Relaxed structures from a DFT study of B on C's site in SiC (F-43m)

They can include metastable forms and reference structures, such as a clean host or a free molecule. Learned potentials proposed many of the starting structures, and made any amorphous part.

A periodic cell (BC127Si128, charge +1), relaxed in r2SCAN:
256
Lattice="-8.7134 8.7134 8.7134 8.7134 -8.7134 8.7134 8.7134 8.7134 -8.7134" pbc="T T T"
Si 8.702 6.54 -6.525
C 5.446 7.624 -5.447
Si 8.716 4.355 -4.353
Si 6.533 6.537 -4.355
C 3.268 3.269 -3.268
C 7.626 3.271 -3.267
C 11.981 3.267 -3.265
C 5.447 5.446 -3.269
C 9.803 5.446 -3.267
C 3.267 7.625 -3.267
C 7.625 7.624 -3.268
C 5.445 9.803 -3.267
Si 4.361 2.184 -2.183
Si 8.72 2.185 -2.178
Si 13.07 2.177 -2.177
Si 2.18 4.359 -2.178
Si 6.536 4.358 -2.178
Si 10.894 4.357 -2.176
Si 4.356 6.537 -2.178
Si 8.714 6.534 -2.175
Si 6.534 8.714 -2.174
Si 4.349 10.894 -2.17
C 3.27 1.092 -1.092
C 7.636 1.102 -1.089
C 11.98 1.089 -1.088
C 1.09 3.268 -1.089
C 5.446 3.269 -1.09
C 9.806 3.271 -1.088
C 3.268 5.447 -1.09
C 7.624 5.447 -1.089
C 1.089 7.625 -1.089
C 5.445 7.625 -1.089
C 3.265 9.803 -1.087
Si 4.371 0.014 -0.01
Si 8.714 0.002 -0.001
Si 2.182 2.185 -0.004
Si 6.539 2.183 -0.003
Si 10.891 2.179 0
Si 0.001 4.36 -0.002
Si 4.357 4.359 -0.002
Si 8.714 4.358 0
Si 2.179 6.538 -0.001
Si 6.534 6.535 0
Si 4.357 8.713 0.002
Si 2.175 10.889 0.003
Si 2.125 15.297 0.051
C 7.627 -1.087 1.091
C 11.981 -1.09 1.089
C 1.094 1.084 1.084
C 5.448 1.093 1.09
C 9.803 1.09 1.089
C 14.16 1.088 1.088
C -1.088 3.266 1.088
C 3.267 3.268 1.088
C 7.623 3.269 1.088
C 11.981 3.268 1.09
C 1.09 5.446 1.088
C 5.442 5.447 1.085
C 9.802 5.446 1.09
C -1.089 7.624 1.088
C 3.267 7.625 1.089
C 7.624 7.624 1.089
C 1.087 9.8 1.091
C 5.448 9.798 1.095
C 3.27 11.949 1.123
C 1.093 14.14 1.085
C -1.086 16.333 1.085
Si 4.371 -2.188 2.193
Si 8.715 -2.179 2.181
Si 2.172 0.009 2.188
Si 6.536 0 2.178
Si 10.886 -0.002 2.176
Si 15.242 0.002 2.181
Si -0.002 2.184 2.18
Si 4.358 2.182 2.175
Si 8.709 2.177 2.174
Si 13.066 2.18 2.178
Si -2.179 4.361 2.178
Si 2.18 4.36 2.177
Si 6.528 4.357 2.171
Si 10.889 4.357 2.178
Si 0.003 6.54 2.175
Si 4.355 6.535 2.177
Si 8.711 6.534 2.177
Si 2.179 8.713 2.18
Si 6.537 8.709 2.183
Si 0 10.89 2.178
Si 4.36 10.873 2.201
Si 2.186 13.056 2.194
C 3.27 -3.27 3.271
C 7.636 -3.268 3.28
C 11.98 -3.266 3.267
C 1.093 -1.094 3.263
C 5.449 -1.088 3.272
C 9.803 -1.09 3.268
C -1.088 1.087 3.266
C 3.271 1.086 3.265
C 7.622 1.088 3.267
C 11.981 1.087 3.265
C -3.268 3.268 3.267
C 1.09 3.266 3.266
C 5.442 3.267 3.265
C 9.796 3.266 3.263
C -1.085 5.446 3.263
C 3.266 5.446 3.267
C 7.611 5.446 3.256
C 1.09 7.624 3.267
C 5.444 7.623 3.268
C -1.088 9.804 3.266
C 3.267 9.792 3.28
C 1.087 11.978 3.272
C -1.088 14.156 3.266
Si 10.874 2.17 4.348
Si 8.69 4.353 4.337
Si -2.168 6.552 4.346
Si 4.361 -4.361 4.363
Si 8.72 -4.356 4.363
Si 13.07 -4.355 4.355
Si 2.182 -2.183 4.363
Si 6.539 -2.181 4.361
Si 10.891 -2.178 4.357
Si -0.003 0.002 4.362
Si 4.358 -0.003 4.361
Si 8.709 -0.004 4.355
Si 13.066 0 4.358
Si -2.183 2.183 4.361
Si 2.176 2.18 4.358
Si 6.528 2.175 4.353
Si 0 4.361 4.357
Si 4.355 4.357 4.355
Si 2.178 6.535 4.357
Si 6.53 6.533 4.352
Si 0.005 8.718 4.355
Si 4.356 8.707 4.363
Si -2.175 10.898 4.353
Si 2.18 10.888 4.361
C 7.626 -5.446 5.449
C 5.446 -3.268 5.448
C 9.806 -3.267 5.45
C 3.267 -1.09 5.447
C 7.623 -1.09 5.448
C 1.09 1.088 5.445
C 5.443 1.087 5.446
C 9.796 1.085 5.444
C -1.089 3.268 5.446
C 3.267 3.266 5.444
C 7.616 3.263 5.441
C 11.983 3.253 5.431
C -3.25 5.445 5.428
C 1.088 5.446 5.446
C 5.443 5.445 5.445
C 9.768 5.444 5.413
C -1.084 7.63 5.443
C 3.266 7.621 5.45
C 7.619 7.626 5.443
C -3.263 9.81 5.441
C 1.09 9.804 5.448
C 5.445 9.801 5.449
Si 8.716 -6.531 6.533
Si 6.537 -4.356 6.537
Si 4.357 -2.181 6.538
Si 8.714 -2.178 6.536
Si 2.179 -0.001 6.538
Si 6.528 -0.007 6.536
Si 10.889 0 6.535
Si 0 2.18 6.539
Si 4.355 2.176 6.535
Si 8.69 2.16 6.532
Si 10.808 4.333 6.51
Si -2.18 4.365 6.542
Si 2.176 4.357 6.535
Si 6.528 4.352 6.53
Si 0 6.538 6.534
Si 4.354 6.533 6.535
Si 8.697 6.526 6.521
Si -4.33 6.614 6.509
Si -2.159 8.735 6.531
Si 2.178 8.713 6.536
Si 6.531 8.711 6.533
C 5.447 -5.447 7.624
C 3.268 -3.268 7.625
C 7.624 -3.267 7.625
C 1.09 -1.09 7.624
C 5.442 -1.093 7.625
C -1.086 1.086 7.624
C 3.266 1.089 7.625
C 7.611 1.078 7.624
C 9.768 3.236 7.622
C -3.251 3.252 7.622
C 1.088 3.268 7.624
C 5.443 3.267 7.623
B -5.381 5.382 7.559
C -1.089 5.448 7.626
C 3.266 5.445 7.623
C 7.62 5.443 7.622
C 1.088 7.624 7.624
C 5.445 7.623 7.625
C -3.234 7.658 7.621
Si 8.703 -8.704 8.719
Si 6.533 -6.533 8.716
Si 4.357 -4.357 8.716
Si 2.179 -2.179 8.716
Si 6.534 -2.178 8.713
Si 0.003 -0.003 8.718
Si 4.355 -0.001 8.714
Si 8.711 -0.001 8.713
Si -2.169 2.169 8.731
Si 2.178 2.179 8.714
Si 6.53 2.174 8.711
Si 8.697 4.342 8.705
Si 0 4.356 8.716
Si 4.354 4.357 8.711
Si -2.175 6.538 8.716
Si 2.175 6.534 8.713
Si 6.528 6.531 8.709
Si 4.353 8.712 8.712
Si -4.331 4.332 8.795
C 5.446 -3.268 9.803
C 3.267 -1.089 9.803
C 1.09 1.089 9.802
C 5.444 1.09 9.801
C -1.084 3.266 9.809
C 3.266 3.271 9.799
C 7.619 3.265 9.804
C -3.234 5.443 9.837
C 1.088 5.446 9.803
C 5.445 5.446 9.802
C -5.427 7.617 9.796
Si 4.357 -2.176 10.891
Si 2.179 0.002 10.891
Si 6.537 0.004 10.887
Si 0.004 2.176 10.896
Si 4.356 2.185 10.885
Si -2.159 4.353 10.915
Si 2.178 4.358 10.891
Si 6.53 4.355 10.889
Si 4.353 6.534 10.891
C 3.266 -3.266 11.981
C 1.087 -1.087 11.978
C 5.448 -1.083 11.975
C -1.089 1.088 11.983
C 3.267 1.101 11.97
C -3.263 3.263 11.989
C 1.09 3.269 11.982
C 5.445 3.27 11.979
Si 4.35 -4.348 13.072
Si 2.175 -2.175 13.067
Si 0 0 13.069
Si 4.36 0.022 13.051
Si -2.175 2.175 13.076
Si 2.181 2.183 13.066
C 3.271 -1.056 14.126
C 1.088 1.093 14.157
Si 2.187 0.014 15.234
C 1.094 -1.096 16.319
C -1.087 1.087 16.334

A periodic cell (BC127Si128, charge +1), relaxed in HSE06:
256
Lattice="-8.6976 8.6976 8.6976 8.6976 -8.6976 8.6976 8.6976 8.6976 -8.6976" pbc="T T T"
Si 8.684 6.531 -6.51
C 5.437 7.61 -5.437
Si 8.7 4.347 -4.344
Si 6.521 6.526 -4.347
Si 4.346 8.698 -4.347
C 3.262 3.264 -3.262
C 7.612 3.265 -3.262
C 11.96 3.261 -3.259
C 5.437 5.437 -3.263
C 9.785 5.437 -3.261
C 3.262 7.612 -3.261
C 7.611 7.61 -3.262
C 5.434 9.787 -3.26
Si 4.354 2.182 -2.18
Si 8.705 2.182 -2.174
Si 13.046 2.173 -2.172
Si 10.874 4.349 -2.172
Si 2.176 4.351 -2.174
Si 6.525 4.351 -2.174
Si 4.349 6.525 -2.175
Si 8.698 6.523 -2.172
Si 6.521 8.698 -2.172
Si 4.342 10.872 -2.167
C 3.264 1.091 -1.089
C 7.622 1.101 -1.087
C 11.959 1.087 -1.086
C 1.088 3.262 -1.086
C 5.436 3.264 -1.088
C 9.788 3.266 -1.086
C 3.262 5.437 -1.088
C 7.61 5.437 -1.087
C 1.087 7.611 -1.087
C 5.435 7.612 -1.087
C 3.259 9.786 -1.085
Si 4.367 0.019 -0.013
Si 8.7 0.002 0
Si 13.043 -0.001 0
Si 2.178 2.182 -0.004
Si 6.527 2.18 -0.002
Si 10.872 2.175 0.001
Si 0 4.351 0
Si 4.348 4.351 -0.002
Si 8.698 4.35 0
Si 2.175 6.525 -0.001
Si 6.522 6.524 0
Si 4.349 8.697 0.002
Si 2.171 10.866 0.003
Si 2.082 15.312 0.092
C 7.612 -1.085 1.089
C 11.959 -1.088 1.087
C 1.091 1.082 1.083
C 5.438 1.091 1.089
C 9.785 1.087 1.087
C 14.134 1.086 1.087
C -1.087 3.26 1.087
C 3.26 3.262 1.086
C 7.609 3.263 1.086
C 11.959 3.262 1.089
C 1.087 5.436 1.087
C 5.431 5.437 1.083
C 9.784 5.436 1.088
C -1.088 7.61 1.087
C 3.261 7.611 1.087
C 7.61 7.61 1.087
C 1.085 9.783 1.089
C 5.437 9.78 1.093
C 3.262 11.925 1.126
C 1.098 14.109 1.076
C -1.083 16.303 1.083
Si 4.367 -2.188 2.194
Si 8.7 -2.175 2.177
Si 13.043 -2.175 2.174
Si 2.166 0.012 2.187
Si 6.525 0 2.174
Si 10.869 -0.002 2.172
Si 15.216 0.002 2.177
Si -0.003 2.179 2.177
Si 4.35 2.179 2.172
Si 8.693 2.172 2.17
Si 13.044 2.176 2.175
Si 6.515 4.349 2.167
Si 10.87 4.348 2.174
Si -2.176 4.351 2.175
Si 2.174 4.351 2.174
Si 0.002 6.526 2.172
Si 4.347 6.523 2.174
Si 8.695 6.523 2.172
Si 2.174 8.695 2.177
Si 6.525 8.693 2.178
Si 4.353 10.849 2.2
Si 0 10.87 2.174
Si 2.187 13.028 2.194
C 7.596 5.436 3.249
C 3.264 -3.264 3.266
C 7.623 -3.261 3.275
C 11.959 -3.26 3.262
C 1.091 -1.092 3.257
C 5.438 -1.086 3.266
C 9.785 -1.088 3.262
C -1.087 1.086 3.261
C 3.265 1.084 3.258
C 7.608 1.086 3.261
C 11.959 1.085 3.26
C -3.264 3.263 3.264
C 1.087 3.26 3.261
C 5.432 3.261 3.26
C 9.778 3.26 3.257
C -1.085 5.436 3.259
C 3.26 5.436 3.261
C 1.087 7.61 3.262
C 5.434 7.609 3.263
C -1.087 9.787 3.261
C 3.261 9.772 3.275
C 1.085 11.957 3.266
C -1.085 14.129 3.259
Si 13.046 -4.347 4.347
Si 10.872 -2.174 4.35
Si 8.693 -0.005 4.347
Si 6.516 2.17 4.345
Si 10.856 2.164 4.339
Si 4.346 4.349 4.347
Si 8.672 4.344 4.326
Si -2.164 6.539 4.338
Si 2.173 6.523 4.35
Si 6.517 6.521 4.345
Si 0.004 8.701 4.347
Si -2.171 10.879 4.345
Si 4.354 -4.355 4.357
Si 8.705 -4.348 4.357
Si 2.178 -2.178 4.356
Si 6.527 -2.177 4.354
Si -0.003 0.002 4.354
Si 4.35 -0.003 4.353
Si -2.178 2.178 4.352
Si 2.171 2.176 4.35
Si -0.001 4.351 4.35
Si 4.348 8.69 4.356
Si 2.176 10.868 4.354
C 7.612 -5.436 5.44
C 5.436 -3.263 5.438
C 9.788 -3.261 5.441
C 3.26 -1.088 5.437
C 7.609 -1.088 5.438
C 1.087 1.086 5.435
C 5.432 1.085 5.436
C 9.778 1.082 5.434
C -1.09 3.263 5.438
C 3.26 3.26 5.434
C 7.601 3.256 5.431
C 11.96 3.25 5.425
C -3.25 5.435 5.424
C 1.085 5.436 5.436
C 5.433 5.435 5.435
C 9.746 5.435 5.402
C -1.083 7.616 5.434
C 3.26 7.607 5.441
C 7.606 7.612 5.434
C -3.257 9.793 5.431
C 1.088 9.786 5.438
C 5.436 9.783 5.44
Si 8.7 -6.519 6.522
Si 6.525 -4.349 6.526
Si 4.348 -2.177 6.526
Si 8.698 -2.174 6.525
Si 2.174 -0.001 6.526
Si 6.515 -0.008 6.524
Si 10.87 -0.001 6.523
Si -0.001 2.176 6.525
Si 4.346 2.172 6.523
Si 8.672 2.152 6.518
Si 2.172 4.348 6.523
Si 6.515 4.343 6.518
Si 10.77 4.312 6.486
Si -2.175 4.356 6.53
Si 0 6.525 6.523
Si 4.346 6.521 6.524
Si 8.678 6.51 6.505
Si -4.311 6.623 6.486
Si -2.152 8.723 6.518
Si 2.174 8.697 6.525
Si 6.518 8.695 6.522
B -5.324 5.324 7.498
C 5.437 -5.438 7.611
C 3.262 -3.263 7.612
C 7.61 -3.262 7.612
C 1.087 -1.088 7.611
C 5.431 -1.091 7.612
C -1.086 1.085 7.61
C 3.26 1.087 7.611
C 7.596 1.075 7.611
C -3.25 3.25 7.61
C 9.746 3.227 7.609
C 1.085 3.262 7.61
C 5.433 3.261 7.61
C -1.089 5.438 7.613
C 3.26 5.435 7.61
C 7.605 5.433 7.608
C -3.228 7.649 7.609
C 1.086 7.61 7.611
C 5.435 7.609 7.611
Si 8.684 -8.685 8.706
Si 6.521 -6.522 8.701
Si 4.349 -4.349 8.7
Si 2.175 -2.175 8.7
Si 6.522 -2.175 8.698
Si 0.002 -0.002 8.701
Si 4.347 -0.001 8.698
Si 8.695 -0.002 8.697
Si -2.164 2.164 8.714
Si 2.173 2.175 8.697
Si 6.517 2.17 8.695
Si 0 4.348 8.7
Si 4.346 4.349 8.695
Si 8.677 4.33 8.685
Si -2.169 6.526 8.7
Si 2.172 6.523 8.697
Si 6.515 6.519 8.694
Si -4.312 4.312 8.799
C 5.435 -3.262 9.786
C 3.261 -1.087 9.786
C 1.087 1.087 9.784
C 5.434 1.088 9.784
C -1.083 3.26 9.791
C 3.26 3.266 9.781
C 7.606 3.259 9.787
C -3.227 5.435 9.823
C 1.086 5.436 9.785
C 5.435 5.437 9.784
C -5.412 7.598 9.773
Si 4.349 -2.172 10.871
Si 2.174 0.002 10.87
Si 6.525 0.004 10.868
Si 0.004 2.172 10.876
Si 4.348 2.182 10.865
Si -2.152 4.344 10.897
Si 6.518 4.347 10.869
Si 2.174 4.35 10.871
C 3.261 1.1 11.947
C 3.259 -3.26 11.961
C 1.085 -1.085 11.957
C 5.437 -1.081 11.954
C -1.087 1.086 11.961
C -3.257 3.256 11.968
C 1.088 3.263 11.961
C 5.436 3.265 11.957
Si 4.342 -4.342 13.047
Si 2.171 -2.172 13.041
Si 0 0 13.044
Si 4.353 0.025 13.024
Si 2.176 2.18 13.042
Si -2.171 2.17 13.053
C 3.262 -1.049 14.099
C 1.085 1.091 14.132
Si 2.187 0.019 15.203
C 1.098 -1.099 16.284
C -1.085 1.084 16.304

A periodic cell (BC127Si128, charge +1, net moment 2 μB), relaxed in HSE06:
256
Lattice="-8.6976 8.6976 8.6976 8.6976 -8.6976 8.6976 8.6976 8.6976 -8.6976" pbc="T T T"
C 7.608 7.61 -7.608
Si 8.676 6.527 -6.502
C 7.601 5.434 -5.427
C 11.957 5.435 -5.433
C 5.434 7.61 -5.435
C 9.782 7.61 -5.434
Si 4.347 4.349 -4.349
Si 8.695 4.349 -4.344
Si 6.517 6.524 -4.343
Si 4.347 8.695 -4.348
C 3.261 3.262 -3.262
C 7.611 3.264 -3.26
C 11.959 3.262 -3.26
C 5.433 5.436 -3.259
C 9.784 5.437 -3.26
C 3.261 7.61 -3.261
C 7.609 7.61 -3.26
C 5.436 9.784 -3.262
C 3.269 11.954 -3.265
Si 4.352 2.177 -2.178
Si 8.704 2.181 -2.174
Si 13.046 2.174 -2.172
Si 2.175 4.348 -2.175
Si 6.523 4.349 -2.173
Si 10.873 4.35 -2.173
Si 4.347 6.522 -2.173
Si 8.697 6.523 -2.172
Si 6.522 8.695 -2.173
Si 4.347 10.859 -2.173
C 3.263 1.088 -1.089
C 7.622 1.099 -1.087
C 11.959 1.087 -1.086
C 1.087 3.261 -1.087
C 5.436 3.262 -1.087
C 9.788 3.266 -1.086
C 3.262 5.435 -1.088
C 7.61 5.436 -1.086
C 1.087 7.609 -1.088
C 5.435 7.61 -1.087
C 3.26 9.782 -1.086
C 5.439 11.954 -1.095
Si 8.699 0.003 -0.002
Si 13.044 0 0
Si 2.176 2.177 -0.002
Si 6.525 2.177 -0.002
Si 10.873 2.176 0
Si 0.001 4.349 -0.001
Si 4.349 4.348 -0.001
Si 8.698 4.35 0
Si 2.175 6.522 -0.001
Si 6.523 6.522 0
Si 4.349 8.692 0.002
Si 2.169 10.854 0.005
Si 6.534 10.86 0.01
Si 4.388 12.97 0.077
Si 2.097 15.26 0.077
C 3.269 -1.084 1.093
C 7.61 -1.086 1.087
C 11.959 -1.087 1.088
C 1.087 1.087 1.087
C 5.436 1.088 1.087
C 9.786 1.088 1.088
C 14.133 1.087 1.088
C -1.087 3.261 1.086
C 3.261 3.261 1.087
C 7.611 3.263 1.088
C 11.959 3.262 1.088
C 1.091 5.435 1.084
C 5.436 5.436 1.088
C 9.785 5.436 1.088
C -1.086 7.609 1.085
C 3.262 7.609 1.087
C 7.61 7.61 1.088
C 1.084 9.779 1.091
C 5.435 9.783 1.089
C 3.251 11.935 1.111
C 1.063 14.124 1.111
Si 4.347 -2.176 2.187
Si 8.698 -2.174 2.173
Si 13.044 -2.175 2.175
Si 2.164 0.011 2.187
Si 6.522 0 2.173
Si 10.87 -0.002 2.172
Si 15.215 0.003 2.178
Si -0.003 2.178 2.177
Si 4.349 2.176 2.173
Si 8.695 2.172 2.171
Si 13.046 2.176 2.173
Si 2.175 4.349 2.173
Si 6.521 4.347 2.172
Si -2.172 4.351 2.172
Si 10.873 4.351 2.172
Si 0.006 6.523 2.168
Si 4.348 6.521 2.175
Si 8.699 6.524 2.173
Si 2.174 8.692 2.177
Si 6.525 8.693 2.178
Si -0.002 10.87 2.176
Si 4.352 10.851 2.196
Si 2.169 13.041 2.193
C -1.076 5.436 3.25
C 7.611 -3.26 3.263
C 11.958 -3.261 3.262
C 5.436 -1.087 3.263
C 9.784 -1.088 3.262
C -1.088 1.087 3.262
C 3.263 1.088 3.263
C 7.609 1.087 3.262
C 11.961 1.086 3.261
C -3.262 3.262 3.261
C 1.088 3.261 3.261
C 5.435 3.261 3.262
C 9.785 3.262 3.262
C 3.261 5.435 3.262
C 7.609 5.438 3.261
C 1.089 7.609 3.261
C 5.435 7.609 3.263
C -1.086 9.786 3.26
C 3.259 9.776 3.27
C 1.084 11.956 3.267
C 5.435 11.957 3.264
Si 10.871 -2.176 4.349
Si 8.694 -0.005 4.346
Si -2.175 2.176 4.349
Si 6.518 2.171 4.346
Si 10.862 2.162 4.338
Si 4.347 4.349 4.349
Si 8.685 4.339 4.338
Si -4.342 4.359 4.343
Si 0.002 4.351 4.346
Si -2.153 6.533 4.327
Si 2.174 6.522 4.349
Si 6.52 6.522 4.35
Si 0.006 8.701 4.345
Si -2.171 10.878 4.345
Si 4.349 -4.35 4.355
Si 8.699 -4.351 4.351
Si 2.173 -2.174 4.355
Si 6.522 -2.175 4.352
Si -0.004 0.003 4.354
Si 4.347 -0.001 4.352
Si 2.172 2.177 4.351
Si 4.349 8.692 4.355
Si 2.174 10.87 4.354
C 7.61 -5.436 5.437
C 5.435 -3.262 5.437
C 9.784 -3.262 5.436
C 3.261 -1.087 5.437
C 7.609 -1.088 5.436
C 1.086 1.087 5.437
C 5.434 1.086 5.436
C 9.782 1.085 5.437
C -1.087 3.262 5.436
C 3.261 3.261 5.436
C 7.608 3.26 5.437
C -3.228 5.443 5.402
C 1.087 5.436 5.436
C 5.435 5.436 5.436
C 9.779 5.444 5.433
C -1.079 7.617 5.43
C 3.261 7.608 5.439
C 7.609 7.611 5.436
C -3.256 9.793 5.43
C 1.089 9.786 5.437
C 5.435 9.784 5.437
Si 8.699 -6.522 6.523
Si 6.523 -4.349 6.525
Si 4.347 -2.175 6.525
Si 8.697 -2.176 6.524
Si 2.174 0 6.525
Si 6.517 -0.006 6.523
Si 10.87 -0.006 6.523
Si 0.001 2.176 6.523
Si 4.346 2.174 6.524
Si 8.676 2.153 6.52
Si 2.173 4.35 6.523
Si 6.517 4.348 6.523
Si 10.795 4.272 6.484
Si -2.169 4.359 6.516
Si 0.002 6.527 6.52
Si 4.347 6.522 6.524
Si 8.684 6.522 6.525
Si -4.285 6.587 6.46
Si -6.514 8.704 6.516
Si -2.153 8.72 6.514
Si 2.174 8.698 6.524
Si 6.52 8.697 6.524
C 7.609 -7.61 7.609
C 5.436 -5.436 7.611
C 3.262 -3.261 7.611
C 7.61 -3.262 7.611
C 1.087 -1.087 7.611
C 5.433 -1.09 7.611
C -1.087 1.086 7.609
C 3.26 1.087 7.611
C 7.601 1.079 7.612
C 9.76 3.238 7.621
C 1.086 3.262 7.61
C 5.434 3.262 7.61
C -1.087 5.438 7.609
C 3.26 5.437 7.61
C 7.607 5.435 7.612
B -5.397 5.475 7.571
C -3.228 7.645 7.604
C 1.087 7.611 7.611
C 5.435 7.61 7.611
C 9.779 7.614 7.603
Si 8.685 -8.686 8.708
Si 6.521 -6.521 8.7
Si 4.349 -4.348 8.699
Si 2.175 -2.174 8.699
Si 6.523 -2.175 8.697
Si 0.002 -0.002 8.7
Si 4.347 0 8.697
Si 8.695 -0.005 8.698
Si 2.174 2.176 8.697
Si 6.518 2.173 8.698
Si 8.679 4.344 8.703
Si 0.002 4.351 8.696
Si 4.347 4.35 8.696
Si -2.169 6.531 8.688
Si 2.173 6.524 8.697
Si 6.517 6.524 8.699
Si -4.342 8.704 8.688
C 5.436 -3.262 9.785
C 3.261 -1.087 9.785
C 1.086 1.088 9.784
C 5.434 1.089 9.783
C -1.088 3.262 9.785
C 3.26 3.266 9.781
C 7.604 3.259 9.788
C -3.259 5.444 9.79
C 1.086 5.436 9.784
C 5.434 5.437 9.785
Si 4.352 -2.171 10.869
Si 2.176 0.003 10.87
Si 6.526 0.004 10.866
Si 0.003 2.172 10.875
Si 4.348 2.181 10.865
Si -2.164 4.339 10.885
Si 2.174 4.35 10.871
Si 6.518 4.349 10.874
C 3.261 1.099 11.948
C 3.263 -3.26 11.959
C 1.087 -1.087 11.959
C 5.442 -1.081 11.951
C -1.088 1.087 11.96
C 1.086 3.263 11.959
C 5.434 3.264 11.958
Si 2.184 -2.167 13.041
Si 0.001 0 13.047
Si 4.358 0.022 13.024
Si 2.176 2.177 13.044
Si -2.172 2.171 13.052
C 3.268 -1.053 14.1
C 1.087 1.088 14.133
